Relaxed point defects in RhPSb (P21/c)

Each is one defect in a periodic cell, named by the atoms that it adds and removes. Nearby atoms may have rearranged, and its site needn't be the most stable one. Unless it was free, the lattice is the bulk crystal's, which may come from another functional.

One interstitial Rh atom (P64Rh65Sb64, charge +3), relaxed in r2SCAN+rVV10:
193
Lattice="8.7316 12.3659 -5.7012 -8.7316 12.3659 5.7012 16.1506 0 5.7425" pbc="T T T"
P 7.365 13.208 -4.705
Rh 9.501 12.275 -4.517
Rh 6.704 9.18 -4.01
Rh 6.707 15.353 -4.003
P 8.834 10.125 -3.82
Sb 5.694 11.596 -3.646
Sb 11.92 11.598 -3.623
Sb 9.252 13.139 -2.024
Sb 15.475 13.137 -2.028
P 6.111 8.432 -1.862
P 6.112 14.614 -1.853
P 12.334 14.611 -1.845
Rh 8.242 9.376 -1.678
Rh 8.247 15.555 -1.673
Rh 5.45 6.286 -1.152
Rh 5.445 12.468 -1.15
Rh 11.666 12.464 -1.135
Rh 17.89 12.463 -1.131
Rh 5.449 18.652 -1.146
P 7.583 5.34 -0.972
P 7.577 11.524 -0.976
P 13.808 11.523 -0.971
P 20.023 11.518 -0.952
P 7.584 17.702 -0.966
Sb 4.446 3.872 -0.783
Sb 4.439 10.047 -0.808
Sb 10.658 10.04 -0.776
Sb 16.885 10.044 -0.771
Sb 4.444 16.23 -0.784
Sb 10.663 16.223 -0.78
Sb 1.772 2.329 0.819
Sb 1.764 8.498 0.793
Sb 7.99 8.506 0.81
Sb 14.218 8.502 0.811
Sb 1.773 14.695 0.806
Sb 7.992 14.694 0.818
Sb 14.221 14.703 0.818
Sb 20.443 14.68 0.836
Sb 1.776 20.867 0.84
Sb 7.997 20.873 0.822
P -1.343 7.019 1.005
P 4.847 7.027 0.989
P 11.064 7.033 1.005
P -1.356 13.227 0.98
P 4.843 13.218 0.991
P 11.08 13.219 1.006
P 17.297 13.213 1.017
P -1.366 19.399 0.986
P 4.857 19.395 1.008
P 11.071 19.393 1.006
Rh 0.773 6.081 1.171
Rh 6.99 6.089 1.176
Rh 13.205 6.088 1.182
Rh 0.768 12.274 1.163
Rh 6.981 12.272 1.176
Rh 13.216 12.278 1.174
Rh 19.431 12.268 1.196
Rh 13.209 18.45 1.185
Rh 0.766 18.453 1.169
Rh 6.991 18.453 1.178
Rh 4.186 2.999 1.709
Rh 10.41 2.992 1.714
Rh -2.005 9.182 1.708
Rh 4.166 9.173 1.681
Rh 10.39 9.182 1.731
Rh 16.629 9.176 1.726
Rh -2.027 15.362 1.695
Rh 4.187 15.366 1.707
Rh 10.41 15.359 1.718
Rh 16.634 15.363 1.721
Rh 4.191 21.542 1.715
Rh 10.419 21.544 1.709
P 6.284 10.119 1.836
P 0.105 3.936 1.879
P 6.321 3.94 1.879
P 12.538 3.94 1.893
P 0.123 10.122 1.881
P 12.559 10.128 1.857
P 18.762 10.121 1.899
P 0.107 16.307 1.878
P 6.32 16.31 1.883
P 12.544 16.309 1.89
P 18.773 16.286 1.907
P 6.331 22.49 1.888
Sb -3.019 5.392 2.079
Sb 3.185 5.416 2.066
Sb 9.401 5.407 2.067
Sb 15.624 5.428 2.086
Sb -2.998 11.608 2.078
Sb 3.173 11.601 2.053
Sb 9.401 11.606 2.061
Sb 15.633 11.596 2.079
Sb -3.032 17.787 2.055
Sb 3.183 17.786 2.069
Sb 9.406 17.783 2.078
Sb 15.63 17.78 2.082
Sb 6.716 13.165 3.644
Sb 13.038 13.209 3.63
Sb 6.741 6.945 3.67
Sb 12.985 6.911 3.673
Sb 0.514 6.951 3.668
Sb 19.185 6.955 3.692
Sb 0.506 13.143 3.653
Sb 19.183 13.142 3.69
Sb 0.515 19.321 3.664
Sb 6.743 19.319 3.674
Sb 12.963 19.32 3.683
Sb 19.188 19.311 3.695
P 3.535 8.417 3.823
P 9.823 2.241 3.862
P 9.959 8.348 3.896
P -2.611 8.432 3.858
P 16.048 8.427 3.878
P -2.614 14.622 3.856
P 3.589 14.623 3.852
P 9.813 14.637 3.861
P 16.052 14.628 3.874
P 3.605 20.797 3.864
P 9.827 20.8 3.863
P 16.048 20.798 3.875
Rh 5.737 3.193 4.029
Rh 11.958 3.178 4.04
Rh 12.056 9.349 3.968
Rh -0.486 9.376 4.028
Rh 5.644 9.355 3.991
Rh 18.176 9.373 4.049
Rh -0.485 15.56 4.024
Rh 5.729 15.568 4.035
Rh 11.962 15.569 4.045
Rh 5.74 21.739 4.028
Rh 11.964 21.741 4.036
Rh 18.181 15.563 4.055
Rh 2.928 6.273 4.56
Rh 9.176 6.265 4.568
Rh 15.382 6.279 4.589
Rh -3.28 12.473 4.563
Rh 2.909 12.476 4.555
Rh 9.163 12.489 4.58
Rh 15.393 12.479 4.577
Rh 2.927 18.651 4.565
Rh 9.161 18.652 4.571
Rh 15.382 18.656 4.575
P 5.066 5.336 4.738
P 11.296 5.302 4.744
P -1.142 11.525 4.736
P 5.013 11.554 4.707
P 11.359 11.638 4.709
P 5.065 17.713 4.736
P 17.519 5.346 4.765
P 17.521 11.524 4.756
P 11.294 17.714 4.752
P 17.513 17.708 4.765
Sb 8.153 3.852 4.925
Sb 14.373 3.859 4.947
Sb -4.261 10.052 4.946
Sb 1.913 10.051 4.92
Sb 14.405 10.064 4.949
Sb 7.77 10.217 4.924
Sb 1.928 16.232 4.924
Sb 8.141 16.244 4.937
Sb 14.383 16.239 4.945
Sb 14.377 22.413 4.939
Rh 10.093 9.981 5.698
Sb 11.896 8.323 6.464
Sb 5.455 8.496 6.516
Sb -0.74 14.693 6.52
Sb 5.471 14.702 6.527
Sb 11.712 14.732 6.55
Sb 11.705 20.878 6.536
P 8.573 7.018 6.718
P -3.874 13.219 6.715
P 2.327 13.215 6.709
P 8.55 13.264 6.724
P 8.565 19.401 6.719
Rh 10.712 6.05 6.899
Rh -1.742 12.273 6.88
Rh 4.466 12.28 6.88
Rh 10.71 12.313 6.929
Rh 10.701 18.458 6.899
Rh 7.903 9.194 7.411
Rh 7.897 15.373 7.43
P 3.811 10.136 7.594
P 10.028 16.322 7.616
Sb 0.671 11.595 7.78
Sb 6.869 11.641 7.794
P 9.894 10.361 7.862
Sb 4.228 13.131 9.388
Sb 10.471 13.174 9.443
P 7.313 14.624 9.587
Rh 9.46 9.383 9.79
Rh 9.446 15.569 9.761
Rh 6.654 12.466 10.288
P 8.796 11.549 10.515

One Sb vacancy (P64Rh64Sb63, charge -4, atomic moments summing to 0.8 μB), loosely relaxed in r2SCAN+rVV10:
191
Lattice="8.7316 12.3659 -5.7012 -8.7316 12.3659 5.7012 16.1506 0 5.7425" pbc="T T T"
P 7.374 13.218 -4.714
Rh 9.505 12.274 -4.539
Rh 6.71 9.176 -4.014
Rh 6.708 15.358 -4.005
P 8.84 10.121 -3.834
Sb 5.703 11.596 -3.646
Sb 11.917 11.592 -3.646
Sb 9.256 13.137 -2.043
Sb 15.478 13.136 -2.037
P 6.112 8.425 -1.857
P 6.118 14.606 -1.856
P 12.338 14.599 -1.863
Rh 8.251 9.371 -1.683
Rh 8.245 15.55 -1.676
Rh 5.467 6.294 -1.157
Rh 5.455 18.644 -1.157
Rh 5.444 12.453 -1.148
Rh 11.67 12.451 -1.145
Rh 17.892 12.466 -1.132
P 7.582 5.34 -0.981
P 7.583 11.519 -0.976
P 13.809 11.519 -0.968
P 20.028 11.524 -0.953
P 7.604 17.712 -0.984
P 1.399 5.344 -0.894
Sb 4.444 10.014 -0.778
Sb 10.663 10.038 -0.786
Sb 16.889 10.043 -0.774
Sb 4.453 16.224 -0.798
Sb 10.685 16.267 -0.846
Sb 4.42 3.906 -0.717
Sb 1.797 2.36 0.837
Sb 1.806 8.427 0.809
Sb 7.975 8.497 0.811
Sb 14.215 8.505 0.821
Sb 1.775 14.682 0.806
Sb 8.002 14.688 0.81
Sb 14.215 14.705 0.822
Sb 20.444 14.694 0.837
Sb 1.778 20.873 0.803
Sb 8.014 20.863 0.799
P -1.374 7.031 0.968
P 11.071 7.023 1.007
P -1.368 13.212 0.99
P 4.847 13.204 1.002
P 11.076 13.215 0.998
P 17.297 13.212 1.015
P -1.369 19.388 0.98
P 4.862 19.392 0.991
P 11.077 19.404 1.008
P 4.737 6.855 1.07
Rh 0.659 6.104 1.174
Rh 7.001 6.082 1.152
Rh 13.207 6.087 1.171
Rh 0.764 12.266 1.164
Rh 6.989 12.268 1.174
Rh 13.213 12.272 1.182
Rh 19.436 12.271 1.198
Rh 6.994 18.449 1.169
Rh 0.774 18.452 1.163
Rh 13.217 18.451 1.221
Rh 4.244 2.91 1.717
Rh 10.413 2.996 1.714
Rh -2.037 9.179 1.687
Rh 4.203 9.165 1.705
Rh 10.404 9.176 1.706
Rh 16.63 9.182 1.715
Rh -2.03 15.365 1.693
Rh 4.192 15.362 1.701
Rh 10.414 15.361 1.697
Rh 16.639 15.361 1.727
Rh 4.195 21.538 1.7
Rh 10.413 21.551 1.724
P 6.311 3.943 1.873
P 12.548 3.937 1.891
P 0.133 3.972 1.896
P 0.128 10.087 1.852
P 6.312 10.106 1.872
P 12.542 10.119 1.884
P 18.766 10.117 1.91
P 0.105 16.301 1.867
P 6.33 16.3 1.876
P 12.542 16.313 1.888
P 18.769 16.303 1.899
P 6.337 22.473 1.869
Sb -3.032 5.42 2.042
Sb -3.032 11.597 2.05
Sb 9.4 5.414 2.074
Sb 15.631 5.416 2.078
Sb 3.177 11.579 2.065
Sb 9.404 11.596 2.069
Sb 15.629 11.6 2.083
Sb -3.039 17.781 2.061
Sb 3.189 17.782 2.057
Sb 9.417 17.785 2.067
Sb 15.628 17.78 2.074
Sb 0.58 6.928 3.624
Sb 6.698 6.933 3.647
Sb 19.175 6.936 3.726
Sb 12.948 6.954 3.667
Sb 0.518 13.129 3.659
Sb 6.738 13.126 3.672
Sb 12.962 13.141 3.678
Sb 19.18 13.126 3.696
Sb 0.52 19.315 3.658
Sb 6.75 19.314 3.663
Sb 12.967 19.317 3.687
Sb 19.192 19.319 3.685
P -2.603 8.423 3.833
P 3.592 8.384 3.827
P 3.605 20.793 3.849
P 9.82 2.258 3.87
P 9.811 8.429 3.856
P 16.04 8.422 3.87
P -2.643 14.646 3.859
P 3.602 14.614 3.854
P 9.823 14.615 3.851
P 16.045 14.616 3.875
P 9.829 20.796 3.865
P 16.048 20.797 3.871
Rh 5.737 3.185 4.03
Rh 11.959 3.191 4.041
Rh -0.472 9.358 4.01
Rh 5.733 9.363 4.035
Rh 11.951 9.374 4.034
Rh -0.482 15.553 4.017
Rh 5.74 15.553 4.028
Rh 11.955 15.557 4.046
Rh 5.742 21.733 4.026
Rh 18.174 9.364 4.055
Rh 18.186 15.553 4.056
Rh 11.963 21.74 4.051
Rh 15.34 6.295 4.536
Rh -3.279 12.464 4.544
P 4.973 5.353 4.632
Rh 2.89 6.336 4.642
Rh 9.143 6.284 4.568
Rh 2.935 12.469 4.562
Rh 9.158 12.461 4.565
Rh 15.375 12.464 4.576
Rh 2.936 18.644 4.551
Rh 9.162 18.646 4.562
Rh 15.389 18.646 4.578
P 11.282 5.342 4.737
P -1.144 11.511 4.715
P 5.065 11.514 4.734
P 11.294 11.524 4.746
P 5.077 17.704 4.734
P 17.518 17.706 4.75
P 17.513 11.511 4.766
P 11.296 17.709 4.76
Sb 8.134 3.87 4.929
Sb 14.378 3.876 4.947
Sb -4.275 10.038 4.903
Sb 1.95 10.028 4.907
Sb 8.144 10.037 4.923
Sb 14.373 10.04 4.935
Sb 1.929 16.226 4.919
Sb 8.158 16.228 4.926
Sb 14.374 16.229 4.941
Sb 14.379 22.411 4.939
Sb 5.481 8.489 6.519
Sb 11.706 8.507 6.529
Sb -0.74 14.696 6.519
Sb 5.485 14.688 6.526
Sb 11.7 14.699 6.544
Sb 11.704 20.87 6.547
P 8.559 7.027 6.72
P -3.867 13.2 6.689
P 2.34 13.212 6.709
P 8.567 13.212 6.719
P 8.562 19.393 6.717
Rh 10.701 6.086 6.891
Rh -1.731 12.258 6.867
Rh 4.478 12.27 6.89
Rh 10.7 12.273 6.895
Rh 10.696 18.455 6.907
Rh 7.897 9.182 7.425
Rh 7.898 15.36 7.419
P 3.819 10.114 7.592
P 10.033 10.12 7.595
P 10.034 16.308 7.622
Sb 0.679 11.597 7.777
Sb 6.894 11.602 7.782
Sb 4.236 13.138 9.386
Sb 10.457 13.147 9.398
P 7.319 14.624 9.583
Rh 9.455 9.373 9.752
Rh 9.448 15.555 9.76
Rh 6.653 12.467 10.28
P 8.791 11.527 10.459

One Rh vacancy (P64Rh63Sb64, charge -4, atomic moments summing to 0.8 μB), relaxed in r2SCAN+rVV10:
191
Lattice="8.7316 12.3659 -5.7012 -8.7316 12.3659 5.7012 16.1506 0 5.7425" pbc="T T T"
P 7.364 13.204 -4.704
Rh 9.498 12.254 -4.531
Rh 6.702 9.173 -4.014
Rh 6.7 15.339 -3.984
P 8.837 10.112 -3.831
Sb 5.692 11.588 -3.643
Sb 11.92 11.601 -3.641
Sb 9.241 13.122 -2.034
Sb 15.473 13.139 -2.032
P 6.11 8.429 -1.863
P 12.316 14.631 -1.871
P 6.092 14.6 -1.843
Rh 8.248 9.37 -1.679
Rh 8.213 15.513 -1.651
Rh 5.465 6.289 -1.167
Rh 5.438 12.453 -1.145
Rh 11.665 12.467 -1.146
Rh 17.892 12.464 -1.133
Rh 5.424 18.644 -1.146
P 7.592 5.341 -0.981
P 7.575 11.512 -0.965
P 13.807 11.525 -0.965
P 20.026 11.522 -0.955
P 7.57 17.712 -0.986
Sb 4.448 3.863 -0.806
P 1.439 5.329 -0.799
Sb 4.435 10.033 -0.789
Sb 10.666 10.045 -0.783
Sb 16.887 10.041 -0.769
Sb 4.434 16.226 -0.788
Sb 10.634 16.245 -0.808
Sb 1.755 2.328 0.826
Sb 1.8 8.438 0.841
Sb 8.001 8.504 0.816
Sb 14.222 8.504 0.834
Sb 1.772 14.692 0.805
Sb 7.988 14.688 0.84
Sb 14.207 14.698 0.814
Sb 20.437 14.692 0.842
Sb 1.774 20.868 0.802
Sb 8 20.853 0.788
P 11.039 19.388 0.912
P 4.867 7.014 1.001
P 11.092 7.026 1.023
P -1.37 13.211 0.988
P 4.854 13.207 1.007
P 11.074 13.218 1.002
P 17.294 13.209 1.015
P -1.37 19.391 0.974
P 4.846 19.394 1.002
P -1.234 7.018 1.122
Rh 7.015 6.083 1.164
Rh 13.223 6.086 1.2
Rh 0.768 12.278 1.169
Rh 6.993 12.268 1.186
Rh 13.21 12.272 1.186
Rh 19.431 12.271 1.198
Rh 6.977 18.449 1.181
Rh 0.77 18.45 1.162
Rh 13.196 18.452 1.165
Rh 4.199 3.004 1.685
Rh 10.416 2.994 1.719
Rh -2.048 9.192 1.702
Rh 4.216 9.2 1.696
Rh 10.415 9.176 1.711
Rh 16.634 9.174 1.727
Rh -2.032 15.364 1.689
Rh 4.187 15.358 1.71
Rh 10.407 15.363 1.708
Rh 16.627 15.358 1.721
Rh 4.184 21.542 1.706
Rh 10.406 21.539 1.697
Sb 3.046 5.425 1.846
P 6.316 3.943 1.869
P 12.557 3.94 1.907
P 0.116 10.114 1.864
P 6.336 10.119 1.881
P 12.55 10.116 1.893
P 18.77 10.117 1.907
P 0.101 16.304 1.868
P 6.321 16.304 1.892
P 12.535 16.313 1.871
P 18.764 16.303 1.901
P 6.332 22.473 1.874
P 0.11 3.926 1.951
Sb -3.039 17.786 2.046
Sb -3.001 5.438 2.05
Sb 9.415 5.416 2.079
Sb 15.651 5.42 2.139
Sb -3.044 11.601 2.056
Sb 3.183 11.591 2.067
Sb 9.411 11.597 2.074
Sb 15.625 11.592 2.085
Sb 3.182 17.778 2.069
Sb 9.408 17.789 2.053
Sb 15.608 17.778 2.066
Sb 0.37 6.961 3.405
Sb 6.722 6.942 3.664
Sb 19.16 6.92 3.727
Sb 12.997 6.951 3.716
Sb 0.521 13.135 3.667
Sb 6.737 13.133 3.682
Sb 12.961 13.137 3.681
Sb 19.177 13.131 3.695
Sb 0.528 19.319 3.659
Sb 6.741 19.317 3.672
Sb 12.955 19.316 3.658
Sb 19.177 19.319 3.683
P -2.643 8.438 3.849
P 3.58 8.43 3.809
P -2.615 14.615 3.843
P 9.821 20.795 3.85
P 9.829 2.253 3.872
P 9.826 8.426 3.864
P 16.068 8.409 3.91
P 3.598 14.611 3.862
P 9.818 14.619 3.858
P 16.037 14.609 3.872
P 3.605 20.797 3.859
P 16.038 20.795 3.866
Rh 5.724 3.195 4.021
Rh -0.515 9.382 4.023
Rh 5.736 9.37 4.034
Rh 11.958 9.369 4.041
Rh -0.476 15.557 4.021
Rh 5.732 15.556 4.043
Rh 11.956 15.559 4.039
Rh 5.738 21.738 4.034
Rh 11.958 21.735 4.042
Rh 11.966 3.195 4.052
Rh 18.184 9.383 4.055
Rh 18.172 15.555 4.052
Rh 2.86 6.287 4.448
Rh 9.154 6.277 4.568
Rh 15.411 6.279 4.614
Rh -3.287 12.472 4.551
Rh 2.935 12.462 4.564
Rh 9.157 12.463 4.565
Rh 15.375 12.458 4.58
Rh 2.94 18.646 4.564
Rh 9.157 18.648 4.559
Rh 15.374 18.644 4.567
P 11.3 5.346 4.749
P 4.989 5.354 4.656
P -1.154 11.53 4.726
P 5.067 11.515 4.74
P 11.296 11.519 4.748
P 11.294 17.709 4.746
P 17.507 17.705 4.749
P 17.512 11.516 4.763
P 5.079 17.705 4.756
Sb 8.139 3.862 4.923
Sb 1.916 10.031 4.898
Sb 8.151 10.038 4.925
Sb 14.383 10.02 4.949
Sb -4.299 10.054 4.912
Sb 1.935 16.226 4.929
Sb 8.151 16.233 4.936
Sb 14.37 16.226 4.934
Sb 14.371 22.406 4.935
Sb 14.408 3.878 4.98
Sb 5.473 8.496 6.513
Sb 11.72 8.491 6.535
Sb -0.735 14.689 6.521
Sb 5.485 14.692 6.538
Sb 11.702 14.688 6.533
Sb 11.701 20.863 6.538
P 8.559 7.021 6.718
P -3.873 13.216 6.699
P 2.341 13.208 6.714
P 8.562 13.21 6.72
P 8.564 19.389 6.721
Rh 10.695 6.08 6.902
Rh -1.739 12.266 6.88
Rh 4.477 12.268 6.894
Rh 10.694 12.265 6.894
Rh 10.699 18.451 6.898
Rh 7.894 9.172 7.419
Rh 7.897 15.36 7.427
P 3.807 10.112 7.584
P 10.035 10.109 7.593
P 10.034 16.303 7.611
Sb 0.674 11.587 7.774
Sb 6.892 11.593 7.786
Sb 4.235 13.143 9.388
Sb 10.452 13.132 9.389
P 7.325 14.619 9.592
Rh 9.461 15.542 9.742
Rh 9.441 9.371 9.752
Rh 6.644 12.461 10.283
P 8.782 11.521 10.461
